Relaxed surfaces of ZnMg2Li6Si3Te12 (I-4)

Miller indices refer to the conventional cell with roughly a = 6.4 Å, c = 35.5 Å. A slab's termination, or an adsorbate's site, needn't be the most stable one. Unless it was free, the lattice is the bulk crystal's, which may come from another functional.

A (103) slab (12 Li, 4 Mg, 6 Si, 24 Te and 2 Zn atoms), relaxed in r2SCAN with the first 18 atoms held:
48
Lattice="6.4142 0 0 -3.2071 20.1573 0 0 0 24.8215" pbc="T T F"
Te 1.706 5.837 10.595
Te 1.766 19.171 10.618
Te -1.476 12.621 10.664
Mg 3.207 3.642 11.421
Mg 0 10.392 11.438
Zn 3.207 17.096 11.43
Te 1.464 1.541 11.96
Te 4.64 8.327 12.025
Te 1.503 15.146 12.011
Li 0 6.252 12.839
Li 0 19.612 12.796
Li 3.207 13.049 12.881
Te -1.766 17.544 13.613
Te 4.708 4.143 13.712
Te 1.476 10.956 13.729
Li 0 2.061 14.212
Li 0 15.565 14.248
Li 3.207 8.912 14.284
Te 1.09 0.381 7.764
Te 4.314 7.148 7.828
Li 2.987 2.177 7.9
Te 1.147 14.131 7.872
Li -0.179 8.923 7.988
Li 2.317 16.35 8.795
Li -0.312 5.45 8.904
Li 2.924 12.395 8.92
Li -0.393 18.95 9.057
Te 5.013 2.998 9.367
Te 1.852 9.845 9.389
Te -1.491 16.541 9.461
Si 0.043 0.975 9.955
Si 3.231 7.777 10.002
Si 0.001 14.552 10.034
Te 1.785 6.669 14.931
Te 1.761 20.021 14.903
Te -1.485 13.433 15.015
Si 3.184 4.662 15.705
Si -0.026 11.446 15.739
Si 3.18 18.02 15.659
Te 1.608 2.804 16.302
Te 1.652 16.14 16.332
Te 4.858 9.579 16.4
Zn 2.794 13.813 16.424
Mg 2.821 0.358 16.529
Mg -0.367 7.109 16.57
Te -1.867 18.537 17.64
Te 4.494 5.197 17.72
Te 1.404 12.046 17.662

A (100) slab (24 Li, 8 Mg, 12 Si, 48 Te and 4 Zn atoms), relaxed in r2SCAN:
96
Lattice="6.4142 0 0 0 35.4258 0 0 0 26.9474" pbc="T T F"
Te 4.368 6.967 6.99
Te 4.395 18.785 7.027
Te 4.381 30.731 7.003
Te 1.892 10.065 7.185
Te 1.868 21.84 7.196
Te 1.82 33.78 7.376
Li 0.405 7.782 7.601
Li 0.08 31.795 8.204
Li 3.03 16.983 8.528
Li 3.281 5.04 8.595
Si 3.298 8.515 8.604
Si 3.269 20.352 8.579
Li 3.332 28.779 8.619
Si 3.298 32.192 8.667
Li 6.015 18.276 9.042
Mg 0.367 11.248 9.118
Mg 0.398 23.009 9.134
Zn 0.418 34.832 9.28
Te 1.721 7.012 9.967
Te 1.54 13.516 10.127
Te 1.794 30.691 10.1
Te 1.519 1.522 10.237
Te 4.684 9.904 10.246
Te 1.875 18.903 10.233
Te 4.704 21.677 10.259
Te 1.574 25.245 10.253
Te 4.797 33.558 10.283
Te 5.248 4.438 10.467
Te 4.972 16.196 10.505
Te 5.304 28.175 10.53
Li 3.124 11.74 11.663
Li 3.16 23.463 11.706
Li 3.158 35.272 11.733
Si 0.052 14.653 11.818
Si 0.021 2.75 11.883
Li 6.377 8.326 11.884
Si 0.058 26.424 11.89
Mg 3.222 5.61 11.959
Zn 3.226 17.446 12.041
Li 6.39 20.223 11.969
Mg 3.234 29.191 12.048
Li 0.012 31.991 11.992
Te 4.996 13.107 13.136
Te 4.978 1.2 13.235
Te 4.972 24.877 13.189
Te 1.714 9.977 13.368
Te 1.514 15.979 13.419
Te 1.484 4.08 13.476
Te 1.723 21.793 13.471
Te 1.693 33.692 13.529
Te 1.493 27.69 13.58
Te 4.643 18.913 13.713
Te 4.649 7.164 13.758
Te 4.625 30.82 13.811
Mg 6.388 11.478 14.899
Zn 6.395 35.159 14.907
Li 3.231 2.511 14.978
Li 3.195 14.278 14.955
Mg 6.399 23.323 14.988
Si 3.149 8.711 15.057
Si 3.186 20.462 15.064
Li 3.245 26.039 15.064
Si 3.155 32.366 15.13
Li 0.047 5.75 15.242
Li 0.049 17.559 15.215
Li 0.083 29.453 15.284
Te 4.317 10.462 16.418
Te 4.649 33.909 16.442
Te 4.373 22.15 16.48
Te 1.332 1.19 16.714
Te 4.917 3.964 16.689
Te 1.633 7.532 16.695
Te 4.824 15.846 16.664
Te 1.689 19.235 16.71
Te 4.937 27.617 16.701
Te 1.414 12.979 16.847
Te 1.667 31.229 16.821
Te 1.486 24.725 16.98
Zn 2.789 17.119 17.667
Mg 2.81 5.297 17.813
Mg 2.84 28.961 17.829
Li 3.607 0.563 17.905
Li 6.289 11.066 18.329
Si 6.323 14.479 18.28
Si 6.324 26.227 18.343
Si 6.352 2.64 18.369
Li 6.341 22.753 18.352
Li 0.177 34.696 18.419
Li 3.127 14.083 18.743
Li 2.802 25.495 19.347
Te 1.387 16.067 19.571
Te 1.339 4.127 19.752
Te 1.315 27.778 19.763
Te 5.226 1.072 19.921
Te 5.241 13.018 19.944
Te 5.253 24.679 19.958

A (103) slab (24 Li, 8 Mg, 12 Si, 48 Te and 4 Zn atoms), relaxed in r2SCAN with the first 30 atoms held:
96
Lattice="12.8284 0 0 -3.2071 20.1573 0 0 0 25.6351" pbc="T T F"
Mg 3.207 3.642 11.421
Mg 9.621 3.642 11.421
Mg 0 10.392 11.438
Mg 6.414 10.392 11.438
Zn 3.207 17.096 11.43
Zn 9.621 17.096 11.43
Te 1.464 1.541 11.96
Te 7.878 1.541 11.96
Te 4.64 8.327 12.025
Te 11.054 8.327 12.025
Te 1.503 15.146 12.011
Te 7.917 15.146 12.011
Li 0 6.252 12.839
Li 6.414 6.252 12.839
Li 0 19.612 12.796
Li 6.414 19.612 12.796
Li 3.207 13.049 12.881
Li 9.621 13.049 12.881
Te -1.766 17.544 13.613
Te 4.649 17.544 13.613
Te 4.708 4.143 13.712
Te 11.123 4.143 13.712
Te 1.476 10.956 13.729
Te 7.89 10.956 13.729
Li 0 2.061 14.212
Li 6.414 2.061 14.212
Li 0 15.565 14.248
Li 6.414 15.565 14.248
Li 3.207 8.912 14.284
Li 9.621 8.912 14.284
Te 1.099 0.438 7.797
Te 7.626 0.477 7.844
Li 9.355 2.513 7.931
Te 10.778 7.114 7.915
Te 4.409 7.252 7.917
Te 1.084 13.939 7.908
Te 7.563 13.958 7.907
Li 2.905 15.811 8.111
Li 9.376 15.859 8.056
Li -0.07 5.554 8.782
Li 2.925 12.033 8.826
Li 9.351 12.018 8.862
Li 6.214 18.965 8.924
Li -0.237 19.085 8.889
Li 6.063 5.46 8.97
Te 4.889 2.944 9.322
Te 1.678 9.718 9.38
Te 8.103 9.684 9.37
Te 11.487 3.084 9.456
Te 4.998 16.585 9.544
Te -1.399 16.629 9.553
Si 0.035 0.982 9.904
Si 6.403 1.065 9.935
Si 3.221 7.805 9.945
Si 9.624 7.761 9.951
Si -0.011 14.538 10.048
Si 6.428 14.52 10.034
Te 1.8 19.193 10.645
Te 8.106 5.815 10.723
Te -1.534 12.646 10.729
Te 4.887 12.636 10.679
Te 8.182 19.2 10.726
Te 1.728 5.864 10.755
Te 1.723 6.68 15.014
Te 8.127 6.711 14.99
Te 4.972 13.396 15.018
Te 1.788 20.059 15.023
Te 8.23 20.059 15.085
Te -1.486 13.508 15.191
Si 3.14 4.702 15.636
Si 9.543 4.741 15.622
Si 9.564 17.924 15.63
Si 6.407 11.393 15.727
Si 3.213 17.995 15.659
Si 0.03 11.449 15.753
Te 8.147 2.718 16.346
Te 1.762 16.022 16.297
Mg 2.672 0.078 16.354
Mg 9.099 0.116 16.407
Te 1.718 2.685 16.354
Zn 2.9 13.641 16.445
Zn 9.091 13.713 16.436
Te 8.016 16.1 16.385
Te 4.794 9.615 16.489
Te 11.23 9.682 16.499
Li 11.872 3.063 16.645
Mg -0.442 7.228 16.575
Mg 5.959 7.173 16.574
Li 5.462 2.945 16.701
Li -0.881 15.785 17.075
Te 4.413 5.202 17.748
Te 10.807 5.275 17.735
Te 7.745 12.002 17.732
Te -1.903 18.346 17.707
Te 4.454 18.478 17.746
Te 1.367 12.095 17.756

A (105) slab (18 Li, 6 Mg, 9 Si, 36 Te and 3 Zn atoms), relaxed in r2SCAN with the first 27 atoms held:
72
Lattice="6.4142 0 0 -3.2071 23.8932 0 0 0 28.2842" pbc="T T F"
Mg 3.207 19.746 11.531
Te 1.433 17.601 11.614
Li 3.207 15.392 11.915
Li 3.207 10.996 12.261
Te 1.501 13.137 12.267
Te 1.744 8.698 12.516
Si 3.207 6.648 12.652
Te 1.766 4.578 12.804
Zn 3.207 2.369 13.104
Te 1.503 0.337 13.209
Li 0 21.987 13.56
Li 0 17.636 13.947
Te -1.731 19.754 13.89
Te -1.433 15.312 14.143
Si 0 13.24 14.293
Te -1.501 11.214 14.392
Te 4.671 6.717 14.705
Mg 0 8.885 14.677
Li 0 4.492 15.026
Te 4.649 2.29 15.331
Li 0 0.217 15.481
Te 1.704 21.861 15.826
Si 3.207 19.831 15.934
Te 1.731 17.79 16.06
Mg 3.207 15.442 16.286
Te 1.433 13.296 16.369
Li 3.207 11.087 16.67
Te 1.147 17.371 7.29
Te 1.712 12.876 7.719
Li 3.04 19.149 7.784
Te 1.832 8.751 7.903
Li 2.902 15.385 7.862
Te 1.305 4.662 8.073
Si 2.822 10.852 8.543
Te 1.116 0.202 8.915
Zn 2.793 6.398 8.955
Li 2.676 2.505 9.139
Te -1.345 19.699 9.406
Si 0.029 17.561 9.512
Li -0.236 22.309 9.58
Te -1.549 15.566 9.677
Mg -0.014 13.3 9.942
Te 4.801 10.959 9.972
Li 0.076 8.62 10.252
Li 0.166 4.401 10.523
Te 4.725 6.546 10.631
Si 0.01 0.261 11.132
Te 4.878 2.274 11.051
Te 1.745 22.078 11.339
Te 1.493 8.839 17.025
Li 3.256 6.747 17.1
Te 1.784 4.433 17.198
Si 3.168 2.299 17.412
Te 1.76 0.23 17.541
Te -1.685 20.001 17.934
Zn 0.195 22.003 18.046
Li 0.042 17.903 18.343
Te -1.685 15.447 18.658
Te -1.399 11.005 18.782
Li 0.025 13.286 18.807
Mg -0.364 4.527 18.86
Si -0.004 8.865 19.088
Te 4.832 6.938 19.326
Li 2.706 23.824 19.424
Te 4.487 2.404 19.541
Li 2.898 20.011 19.938
Si 2.752 15.538 20.128
Mg 2.852 10.987 20.403
Te 1.096 21.864 20.396
Te 1.676 17.566 20.747
Te 1.746 13.495 21.027
Te 1.257 8.983 21.214

A (106) slab (30 Li, 10 Mg, 15 Si, 60 Te and 5 Zn atoms), relaxed in r2SCAN with the first 24 atoms held:
120
Lattice="6.4142 0 0 0 52.3076 0 0 0 23.3814" pbc="T T F"
Te 4.671 13.821 11.504
Li 0 11.576 11.621
Te 4.913 18.327 11.601
Te 4.71 31.398 11.606
Te 4.973 35.657 11.589
Si 0 37.733 11.625
Li 0 42.098 11.631
Te 4.64 48.735 11.587
Te 4.938 0.93 11.688
Si 0 2.975 11.748
Li 0 7.277 11.686
Te 4.649 9.355 11.725
Mg 0 15.983 11.673
Si 0 20.354 11.686
Te 4.981 22.431 11.726
Li 0 24.764 11.742
Zn 0 33.431 11.686
Te 4.951 39.787 11.676
Li 0 46.508 11.686
Mg 0 50.879 11.7
Te 4.911 5.005 11.826
Li 0 29.132 11.752
Te 4.708 44.23 11.832
Te 4.683 26.878 11.877
Te 4.431 18.636 6.806
Te 4.431 1.195 6.88
Te 4.525 36.145 6.881
Te 4.897 23.019 7.128
Te 5.03 40.271 7.094
Te 4.901 5.584 7.204
Te 4.419 14.054 7.253
Te 4.977 27.1 7.324
Te 4.981 44.387 7.269
Te 4.409 48.925 7.321
Te 4.822 9.64 7.442
Te 4.362 31.61 7.362
Li 6.181 12.069 7.619
Li 5.862 16.447 7.555
Li 6.18 46.936 7.63
Li 5.861 51.317 7.618
Li 6.168 29.654 7.732
Li 5.891 33.939 7.73
Mg 5.999 3.028 7.836
Mg 5.996 20.458 7.79
Zn 5.976 37.849 7.898
Si 6.059 42.294 7.921
Si 5.99 7.576 8.029
Si 6.01 24.987 7.969
Li 3.385 18.245 9.232
Li 3.394 0.874 9.324
Li 3.382 35.724 9.283
Te 1.605 7.546 9.389
Si 3.22 13.976 9.395
Te 1.566 24.881 9.406
Li 3.278 39.889 9.436
Te 1.62 42.243 9.354
Te 1.718 11.906 9.452
Te 1.735 16.017 9.503
Mg 3.205 27.203 9.539
Si 3.199 31.52 9.528
Mg 3.225 44.588 9.494
Te 1.676 46.834 9.494
Si 3.197 48.886 9.46
Te 1.742 50.947 9.547
Li 3.213 5.158 9.614
Zn 3.174 9.772 9.571
Li 3.226 22.514 9.559
Te 1.688 29.466 9.573
Te 1.499 37.785 9.588
Te 1.538 2.987 9.735
Te 1.546 20.348 9.678
Te 1.687 33.542 9.658
Te 1.758 7.1 13.723
Te 1.46 37.665 13.681
Te 1.488 2.967 13.794
Si 3.154 9.164 13.799
Te 1.798 11.325 13.761
Li 3.212 18.179 13.847
Te 1.448 20.296 13.756
Te 1.732 24.669 13.848
Li 3.209 35.541 13.786
Te 1.697 42.039 13.755
Te 1.816 46.224 13.824
Li 3.217 0.815 13.915
Li 3.273 13.602 13.878
Si 3.167 26.704 13.92
Te 1.77 28.842 13.911
Te 1.453 33.142 13.918
Si 3.162 44.057 13.862
Li 3.304 31.087 13.977
Li 3.269 48.513 13.972
Zn 3.389 4.89 14.054
Te 1.5 15.734 14.057
Mg 3.398 22.347 14.098
Mg 3.373 39.732 14.053
Te 1.507 50.647 14.092
Mg 6.025 11.252 15.344
Zn 6.064 28.706 15.334
Si 5.944 33.086 15.442
Mg 6.023 46.117 15.387
Si 5.924 15.736 15.494
Si 5.943 50.621 15.541
Li 5.942 6.634 15.582
Li 6.048 37.528 15.711
Li 6.03 2.774 15.754
Li 6.079 20.218 15.814
Li 6.029 24.219 15.816
Li 5.997 41.556 15.752
Te 4.482 9.1 15.923
Te 4.575 26.717 16.005
Te 4.452 43.992 16.011
Te 4.889 13.636 16.224
Te 5.012 30.945 16.225
Te 4.772 35.004 16.22
Te 4.826 0.263 16.325
Te 4.814 17.691 16.269
Te 4.922 48.516 16.282
Te 4.307 4.66 16.387
Te 4.476 39.481 16.447
Te 4.48 22.165 16.509
